Relaxed structures: amorphous Si27Ge25Se30Te18

A learned potential made each cell by melting and quenching, and DFT then relaxed it at 0 K.

A cell of the glass, with its volume free (25 Ge, 30 Se, 27 Si and 18 Te atoms), relaxed in r2SCAN+rVV10:
100
Lattice="14.1574 0 0 0 14.1574 0 0 0 14.1574" pbc="T T T"
Te 7.509 0.736 0.715
Se 8.867 4.618 0.809
Si 10.485 11.926 0.899
Se 10.809 8.558 0.987
Si 7.482 10.162 1.064
Te 1.371 12.405 1.061
Si 6.584 4.777 1.223
Ge 5.393 11.259 1.198
Si 1.543 9.934 1.318
Si 12.788 7.621 1.612
Si 6.475 7.036 1.816
Te 3.671 0.887 1.863
Te 0.18 1.857 1.948
Te 2.558 6.067 2.141
Ge 5.79 13.523 2.071
Se 10.4 13.882 2.12
Ge 3.691 9.909 2.341
Si 10.684 10.27 2.528
Se 12.073 5.619 2.604
Si 9.729 5.556 2.78
Ge 4.442 7.652 2.973
Ge 0.001 9.127 2.955
Te 5.798 3.414 3.252
Ge 8.434 9.824 3.271
Ge 8.209 7.365 3.447
Si 12.592 10.904 3.702
Si 11.912 13.215 3.72
Ge 0.133 3.927 3.791
Ge 3.078 4.137 3.918
Si 13.376 0.879 3.982
Se 3.089 11.523 4.035
Se 6.917 13.591 4.205
Te 9.59 3.771 4.582
Ge 6.949 11.249 4.783
Si 7.214 4.319 5.224
Ge 1.098 8.713 5.246
Se 12.806 2.613 5.298
Si 4.813 7.217 5.318
Si 7.092 6.671 5.419
Se 0.419 13.488 5.49
Si 4.654 11.088 5.589
Se 3.695 0.836 5.702
Se 10.831 13.433 5.77
Ge 13.104 9.908 5.864
Se 3.737 5.302 5.976
Se 11.177 8.494 6.063
Te 0.348 6.345 6.28
Ge 4.258 9.054 6.81
Si 4.546 13.128 6.837
Si 1.883 0.39 7.01
Ge 6.231 2.957 7.02
Si 12.741 13.308 7.035
Se 7.953 1.004 7.181
Se 8.117 7.576 7.248
Te 7.976 11.382 7.268
Si 12.351 7.05 7.356
Se 11.185 5.159 7.859
Si 6.613 13.54 7.902
Ge 6.477 9.152 7.983
Se 0.768 2.034 8.122
Ge 2.147 8.726 8.249
Te 13.152 11.178 8.19
Se 2.769 12.955 8.35
Se 7.62 4.44 8.419
Si 12.973 0.825 8.712
Se 10.974 1.993 8.911
Te 3.564 6.58 9.334
Se 12.733 7.816 9.526
Si 12.02 5.672 9.93
Te 3.983 2.848 9.951
Se 3.217 10.302 10.119
Se 6.321 13.401 10.15
Ge 6.48 3.5 10.166
Te 13.914 4.135 10.648
Te 6.821 9.055 10.563
Se 10.07 12.873 10.646
Si 9.763 0.995 10.682
Te 13.91 13.969 10.817
Ge 7.3 1.317 10.895
Si 4.399 8.46 10.851
Ge 1.837 6.038 11.542
Se 10.562 5.413 11.622
Ge 1.281 11.052 11.581
Se 6.838 5.081 11.884
Si 11.763 13.466 12.058
Ge 3.277 4.026 12.215
Te 10.882 1.528 12.939
Ge 12.384 4.315 12.893
Ge 5.869 1.419 13.001
Se 1.93 2.201 13.046
Se 4.899 11.523 13.06
Si 2.793 12.509 13.078
Te 3.775 7.714 13.171
Ge 1.507 9.077 13.261
Ge 5.474 3.849 13.412
Si 3.557 0.625 13.475
Te 13.849 7.104 13.469
Se 12.288 11.878 13.582
Se 8.698 11.418 13.734
Se 7.237 8.168 14.117

A cell of the glass, with its volume free (25 Ge, 30 Se, 27 Si and 18 Te atoms), relaxed in r2SCAN+rVV10:
100
Lattice="14.3059 0 0 0 14.3059 0 0 0 14.3059" pbc="T T T"
Se 5.503 3.046 0.014
Se 0.864 1.117 0.059
Ge 7.986 2.509 0.211
Se 2.517 10.953 0.748
Si 3.684 12.944 0.77
Si 9.476 6.719 0.884
Te 11.298 4.982 1.13
Te 7.429 5.381 1.605
Te 13.636 8.229 1.671
Ge 3.209 4.942 1.972
Se 0.692 4.448 2.261
Se 9.705 8.451 2.351
Ge 9.483 0.215 2.6
Se 7.079 0.79 2.816
Se 2.87 7.408 2.94
Si 0.632 6.571 2.987
Se 9.483 12.08 3.027
Te 3.32 1.8 3.091
Ge 4.001 13.57 3.111
Te 6.079 9.753 3.287
Se 13.498 0.761 3.399
Ge 8.862 4.795 3.802
Si 7.571 11.617 4.119
Si 1.363 0.655 4.202
Ge 11.103 3.554 4.16
Si 9.079 7.186 4.201
Se 2.034 12.782 4.25
Si 6.202 13.556 4.241
Ge 5.446 5.864 4.488
Si 6.883 7.904 4.847
Te 10.085 1.189 5.193
Se 0.246 6.688 5.222
Si 2.447 7.309 5.262
Si 12.495 0.347 5.425
Te 7.154 4.132 5.689
Te 11.083 7.232 5.714
Se 2.637 9.546 5.726
Se 1.499 1.872 6.122
Se 12.752 12.453 6.051
Se 8.573 10.96 6.203
Ge 10.733 4.707 6.408
Se 3.794 5.915 6.385
Te 6.227 0.088 6.65
Si 7.078 9.174 6.81
Ge 13.664 1.613 7.094
Se 5.371 10.578 7.493
Se 13.768 8.993 7.585
Si 1.558 9.715 7.768
Ge 7.096 12.229 7.846
Te 12.953 4.022 7.936
Ge 8.965 3.982 8.116
Se 1.656 11.911 8.367
Ge 13.577 12.432 8.369
Ge 1.408 5.009 8.539
Se 10.357 8.927 8.54
Se 9.903 14.177 8.504
Si 8.155 8.281 8.74
Se 2.823 8.223 9.03
Si 13.532 0.407 9.136
Te 2.723 2.545 9.117
Se 7.824 6.021 9.16
Si 8.855 12.467 9.683
Si 11.387 0.97 9.952
Ge 13.125 8.544 10.018
Ge 11.011 3.416 10.102
Si 10.231 10.609 10.083
Ge 12.578 11.034 10.187
Ge 1.007 1.077 10.607
Te 6.951 9.467 10.589
Se 4.539 5.621 10.693
Se 0.403 5.444 10.767
Si 2.703 8.743 11.239
Se 5.772 0.501 11.318
Ge 3.542 3.529 11.386
Se 2.339 13.599 11.443
Se 3.809 10.72 11.489
Ge 7.346 5.773 11.765
Te 8.745 3.398 11.944
Se 11.458 6.845 11.856
Si 9.023 13.24 11.909
Ge 9.19 9.565 12.003
Si 11.192 14.14 11.984
Ge 12.45 3.267 12.25
Te 0.439 9.094 12.329
Te 13.022 12.466 12.334
Si 1.584 4.292 12.364
Si 3.742 6.986 12.411
Si 0.345 2.371 12.522
Ge 7.683 0.778 12.667
Si 4.513 1.79 12.738
Ge 9.289 7.192 12.799
Si 12.542 5.46 13.311
Si 2.826 0.287 13.489
Si 4.319 10.456 13.706
Te 9.006 11.461 13.739
Te 11.269 1.496 13.894
Ge 0.168 6.911 13.877
Ge 2.377 5.814 14.006
Te 5.373 8.158 14.03
Se 5.709 12.177 14.281

A cell of the glass, with its volume free (25 Ge, 30 Se, 27 Si and 18 Te atoms), relaxed in r2SCAN+rVV10:
100
Lattice="14.1661 0 0 0 14.1661 0 0 0 14.1661" pbc="T T T"
Te 4.043 1.001 0.269
Se 10.781 12.437 0.355
Se 3.439 5.25 0.58
Ge 8.967 1.36 0.694
Se 5.36 9.015 0.934
Se 7.101 12.065 0.861
Ge 11.21 2.731 0.982
Ge 1.26 8.807 1.113
Se 7.806 3.484 1.161
Si 13.456 10.132 1.389
Ge 3.327 12.358 1.417
Te 11.465 8.621 1.486
Si 0.103 4.988 1.782
Ge 3.309 9.893 2.021
Si 7.536 14.054 1.985
Ge 5.502 1.067 2.411
Se 12.031 5.125 2.435
Te 0.977 13.302 2.402
Ge 7.399 9.133 2.504
Si 0.868 7.001 2.686
Ge 9.932 10.385 2.897
Se 11.452 1.671 3.242
Se 0.779 3.328 3.239
Ge 5.447 3.441 3.16
Si 13.934 11.32 3.32
Te 7.341 6.563 3.48
Si 12.714 3.429 3.839
Te 3.018 6.496 3.881
Te 4.28 13.335 3.878
Se 8.344 13.673 4.105
Si 3.081 8.96 4.223
Te 11.805 12.233 4.289
Se 13.659 7.663 4.433
Ge 6.676 10.272 4.637
Ge 0.792 9.634 4.762
Se 10.162 8.637 4.863
Si 6.488 12.603 4.984
Te 7.347 3.118 5.154
Te 3.664 3.032 5.392
Ge 6.106 7.036 5.697
Si 4.895 9.131 5.673
Se 12.303 4.183 5.98
Se 0.371 1.355 6.143
Si 8.38 9.453 6.096
Ge 11.514 10.31 6.249
Ge 5.551 4.666 6.393
Se 1.938 12.367 6.529
Ge 5.594 1.696 6.764
Ge 0.749 10.176 7.169
Se 9.316 11.203 7.185
Si 13.921 3.254 7.313
Ge 5.951 13.373 7.25
Se 7.736 7.636 7.351
Te 9.235 0.777 7.575
Se 1.486 4.697 7.848
Si 4.271 9.853 7.796
Si 3.9 12.142 7.85
Si 0.748 14.003 7.788
Se 2.339 8.64 8.096
Se 12.925 13.085 8.389
Te 5.505 3.461 8.732
Ge 7.797 13.11 9.008
Si 13.675 11.016 9.108
Te 9.282 4.347 9.27
Se 2.094 0.608 9.441
Se 5.801 9.682 9.445
Te 13.047 2.886 9.622
Te 11.552 9.875 9.673
Si 9.124 1.919 9.775
Se 13.648 6.969 9.836
Si 0.44 4.87 9.9
Si 2.964 12.668 9.936
Se 8.891 7.429 10.559
Si 1.141 11.376 10.754
Te 6.913 1.139 10.886
Te 10.714 0.82 11.404
Se 2.316 9.495 11.471
Se 3.167 2.919 11.571
Se 4.421 12.766 11.633
Ge 9.234 5.272 11.73
Se 4.928 6.974 11.815
Ge 4.965 10.29 11.768
Se 8.344 10.76 11.771
Si 1.682 4.596 11.889
Si 13.395 7.43 12.086
Ge 11.747 9.239 12.258
Si 9.34 8.729 12.354
Te 0.101 12.921 12.408
Si 8.606 0.366 12.691
Si 2.953 6.327 12.773
Si 1.351 8.04 13.037
Se 12.364 5.643 13.071
Ge 6.912 4.365 13.255
Si 8.74 12.303 13.419
Ge 4.566 3.377 13.513
Ge 12.647 11.173 13.544
Si 0.057 4.332 13.656
Te 13.62 1.961 13.926
Ge 6.132 6.725 13.998
Se 8.532 7.632 14.154

A cell of the glass, with its volume free (25 Ge, 30 Se, 27 Si and 18 Te atoms), relaxed in r2SCAN+rVV10:
100
Lattice="14.2002 0 0 0 14.2002 0 0 0 14.2002" pbc="T T T"
Se 4.896 3.185 0.336
Se 11.254 7.697 0.349
Te 4.771 9.835 0.466
Se 9.756 0.01 0.583
Si 5.603 5.324 0.695
Ge 0.613 8.827 1.134
Si 6.703 2.02 1.15
Ge 3.04 8.075 1.278
Te 0.834 11.435 1.701
Se 13.954 2.462 2.029
Se 8.275 3.398 2.043
Se 4.044 13.533 2.141
Ge 10.034 1.672 2.413
Ge 11.797 3.637 2.389
Si 11.678 8.17 2.519
Se 11.317 10.513 2.648
Si 5.724 0.676 2.781
Se 5.867 5.887 2.874
Se 13.854 7.73 3.074
Se 7.919 11.612 3.236
Se 12.408 13.79 3.223
Ge 4.074 7.377 3.436
Se 10.234 6.998 3.77
Ge 13.384 11.57 3.858
Si 7.303 13.654 4.006
Se 4.931 2.359 4.174
Ge 3.71 12.244 4.267
Si 9.161 0.724 4.515
Te 5.352 9.356 4.49
Ge 9.901 11.204 4.596
Si 10.911 13.446 4.904
Te 2.553 5.934 4.996
Te 12.491 3.718 5.067
Ge 8.564 2.84 5.442
Ge 11.983 6.585 5.516
Se 1.661 9.785 5.575
Se 5.708 13.18 5.727
Si 5.099 1.205 6.109
Se 12.365 9.509 6.102
Te 7.626 6.095 6.194
Ge 7.313 8.758 6.306
Te 1.821 13.506 6.26
Ge 9.855 9.407 6.39
Si 2.037 7.831 6.53
Se 12.247 13.858 6.73
Ge 10.485 3.523 6.753
Ge 10.127 5.978 7.206
Te 6.959 2.294 7.55
Te 2.369 3.275 7.545
Ge 2.627 11.146 7.531
Si 3.316 0.93 7.556
Ge 5.589 4.833 7.69
Se 0.383 7.068 7.916
Si 13.321 9.031 8.088
Si 9.768 11.085 8.172
Se 7.716 12.135 8.248
Te 4.142 7.708 8.483
Si 11.311 12.813 8.508
Si 6.603 8.64 8.665
Si 0.572 10.667 8.914
Te 13.008 3.207 9.115
Si 10.049 6.656 9.535
Ge 4.324 0.143 9.664
Si 1.232 3.374 9.812
Ge 11.809 8.323 9.845
Ge 6.69 10.701 9.924
Si 7.769 7.184 10.099
Te 13.22 12.329 10.071
Te 10.226 0.171 10.241
Te 6.462 5.04 10.26
Se 10.054 10.06 10.273
Ge 7.39 0.603 10.427
Se 1.978 13.938 10.448
Te 4.277 11.403 10.524
Se 1.827 5.389 10.752
Ge 3.421 8.903 10.761
Si 1.071 9.48 10.907
Se 4.411 2.286 10.955
Si 2.203 1.82 11.245
Se 10.246 5.07 11.195
Si 12.378 4.254 11.304
Si 13.498 8.07 11.593
Si 14.075 5.798 11.905
Si 7.939 11.502 11.884
Ge 10.318 12.157 11.941
Se 8.269 2.329 12.035
Si 7.273 7.767 12.341
Ge 4.885 8.18 12.645
Se 1.468 10.837 12.716
Te 6.348 13.322 12.772
Se 12.131 2.731 13
Se 1.66 1.825 13.472
Te 8.292 9.693 13.608
Ge 13.458 11.704 13.565
Si 7.945 0.895 13.736
Ge 12.968 9.146 13.676
Te 7.834 5.796 13.813
Se 3.724 6.285 13.818
Si 14.109 3.154 14.1
Se 0.199 5.445 14.14

A cell of the glass, with its volume free (25 Ge, 30 Se, 27 Si and 18 Te atoms), relaxed in r2SCAN+rVV10:
100
Lattice="14.1854 0 0 0 14.1854 0 0 0 14.1854" pbc="T T T"
Se 7.697 5.072 0.195
Si 13.76 8.004 0.15
Te 0.945 10.079 0.27
Ge 0.96 0.197 0.636
Ge 11.3 13.964 0.559
Se 11.508 8.494 0.722
Ge 6.293 1.408 0.782
Se 4.08 4.599 1.016
Ge 7.669 11.003 1.202
Te 3.068 12.924 1.204
Si 2.811 2.694 1.346
Si 6.225 3.766 1.266
Se 0.243 6.333 1.572
Si 4.206 0.849 1.891
Ge 8.838 6.478 1.991
Te 6.988 8.507 2.02
Se 8.243 0.622 2.078
Te 10.97 3.445 2.247
Ge 11.925 0.983 2.644
Si 0.135 1.119 2.755
Se 1.185 3.17 2.929
Si 12.16 9.086 2.884
Se 6.201 11.924 2.92
Se 12.835 11.235 3.06
Si 8.959 2.467 3.335
Si 13.933 7.59 3.395
Si 6.985 3.627 3.463
Ge 4.994 6.691 3.825
Se 1.663 8.749 3.831
Se 9.694 12.25 4.138
Se 4.4 0.68 4.194
Se 10.303 8.598 4.162
Ge 7.579 13.421 4.2
Te 7.555 5.839 4.453
Ge 11.061 14.11 4.74
Te 0.841 0.023 4.944
Si 5.435 2.606 4.862
Se 13.433 6.032 4.966
Te 3.753 4.462 5.169
Si 9.805 1.817 5.436
Ge 12.991 10.953 5.461
Se 11.334 3.515 5.703
Si 0.947 9.841 5.717
Se 2.794 11.158 5.939
Si 12.932 13.299 6.046
Si 11.295 9.268 6.124
Te 4.353 7.726 6.333
Se 7.567 10.309 6.551
Ge 6.349 13.471 6.613
Ge 12.821 7.433 6.802
Se 6.181 1.94 7.001
Ge 5.4 5.355 7.205
Si 8.535 1.63 7.387
Te 1.408 2.938 7.521
Se 0.649 8.545 7.559
Si 9.4 9.329 7.591
Te 8.89 6.891 7.858
Ge 5.875 9.174 7.879
Se 3.662 13.93 7.919
Si 11.683 3.343 7.963
Se 8.374 13.674 8.033
Si 2.667 11.89 8.124
Si 13.313 13.782 8.335
Si 13.509 1.929 8.602
Te 12.669 5.621 8.772
Te 9.454 3.152 9.18
Ge 3.947 5.524 9.246
Ge 4.332 10.512 9.281
Si 0.673 12.252 9.296
Si 7.045 7.71 9.412
Se 9.888 10.141 9.691
Te 2.902 3.122 9.842
Te 11.342 13.444 9.957
Ge 2.354 7.409 10.073
Se 5.788 12.216 10.125
Ge 3.917 0.233 10.369
Se 13.19 8.329 10.629
Te 6.245 5.665 10.652
Se 13.671 2.428 10.825
Ge 10.959 6.958 10.764
Si 8.054 9.264 10.882
Se 4.112 8.949 11.046
Ge 0.638 10.454 10.975
Se 1.783 13.255 11.078
Si 12.422 0.723 11.727
Si 7.111 11.248 11.732
Ge 8.718 13.048 12.113
Te 1.902 6.031 12.322
Si 13.752 6.888 12.317
Te 6.798 0.74 12.545
Se 11.982 5.475 12.485
Se 8.543 8.085 12.772
Si 13.445 11.172 12.852
Ge 11.13 10.251 13.011
Te 10.714 1.818 13.175
Ge 13.353 13.463 13.431
Se 1.785 2.108 13.6
Ge 6.134 8.005 13.551
Se 5.883 10.695 13.626
Ge 9.749 12.074 14.159

A cell of the glass, with its volume free (25 Ge, 30 Se, 27 Si and 18 Te atoms), relaxed in r2SCAN+rVV10:
100
Lattice="14.1501 0 0 0 14.1501 0 0 0 14.1501" pbc="T T T"
Se 12.014 9.003 0.036
Si 12.958 6.951 0.343
Si 2.093 7.829 0.283
Ge 3.26 11.795 0.29
Te 2.248 1.898 0.495
Te 5.891 14.072 0.637
Te 5.316 4.176 0.748
Ge 11.06 5.485 0.797
Ge 8.643 6.325 1.025
Te 4.448 8.073 1.233
Se 10.316 11.958 1.177
Ge 13.524 10.245 1.419
Si 12.6 12.486 1.37
Si 4.614 1.917 1.516
Te 9.77 1.713 1.567
Se 0.648 6.801 1.79
Se 8.337 8.432 2.151
Ge 7.458 4.47 2.259
Si 9.453 13.579 2.556
Te 2.105 12.528 2.731
Si 7.108 13.591 2.827
Ge 1.765 1.144 3.137
Se 13.447 1.39 3.396
Te 11.358 4.864 3.373
Se 11.313 8.991 3.627
Si 12.87 13.293 3.607
Si 4.57 1.414 3.841
Ge 9.028 3.08 3.774
Ge 13.693 9.477 3.772
Se 6.081 11.778 3.786
Si 6.755 5.644 4.237
Ge 4.205 13.189 4.189
Se 6.861 1.202 4.337
Ge 8.289 7.449 4.336
Se 4.615 6.343 4.47
Si 10.708 13.497 4.539
Se 1.903 3.963 4.635
Si 10.675 7.056 4.623
Si 13.912 11.63 4.94
Ge 0.647 7.624 5.167
Te 2.837 9.397 5.166
Si 3.325 2.487 5.583
Se 10.544 1.296 5.724
Se 10.002 11.614 5.654
Ge 12.917 2.019 6.026
Ge 4.966 8.01 6.147
Te 7.34 9.085 6.121
Se 1.902 0.766 6.325
Te 7.543 4.438 6.312
Si 3.36 13.152 6.416
Ge 12.204 11.17 6.548
Ge 1.69 11.423 6.475
Ge 12.932 4.58 6.599
Ge 1.219 5.333 6.702
Si 11.553 6.612 6.757
Te 13.156 8.61 7.277
Ge 4.067 3.232 7.727
Se 6.807 12.485 7.807
Si 5.651 4.976 7.98
Se 8.595 1.984 8.437
Te 4.246 7.048 8.397
Se 11.85 12.604 8.409
Si 4.731 13.308 8.364
Te 9.833 6.785 8.585
Te 1.857 3.887 8.851
Si 1.385 11.22 8.861
Te 12.454 3.505 8.95
Ge 4.89 1.442 9.181
Si 13.782 12.579 9.676
Se 0.446 0.567 9.813
Si 7.883 12.759 9.848
Si 6.919 2.49 9.897
Te 1.61 9.016 10.04
Ge 3.294 12.19 9.962
Se 6.504 4.721 10.107
Si 11.336 5.417 10.097
Si 9.014 0.673 10.267
Te 9.152 10.648 10.455
Se 11.188 0.597 10.748
Se 12.819 7.047 10.78
Si 2.267 14.073 11.096
Se 3.718 1.664 11.274
Se 5.549 8.931 11.305
Se 6.243 12.75 11.484
Se 9.959 4.534 11.66
Ge 3.309 10.303 11.676
Si 7.061 10.684 11.811
Se 7.713 1.692 11.883
Te 13.262 11.64 11.948
Si 13.919 6.082 12.54
Se 2.061 6.583 12.517
Se 13.782 3.821 12.612
Se 7.628 6.773 13.013
Ge 11.105 0.929 13.209
Ge 11.473 3.539 13.312
Ge 1.681 13.648 13.423
Si 6.157 8.43 13.534
Ge 13.322 13.774 13.554
Se 1.308 10.023 14.061
Se 7.196 10.414 14.051
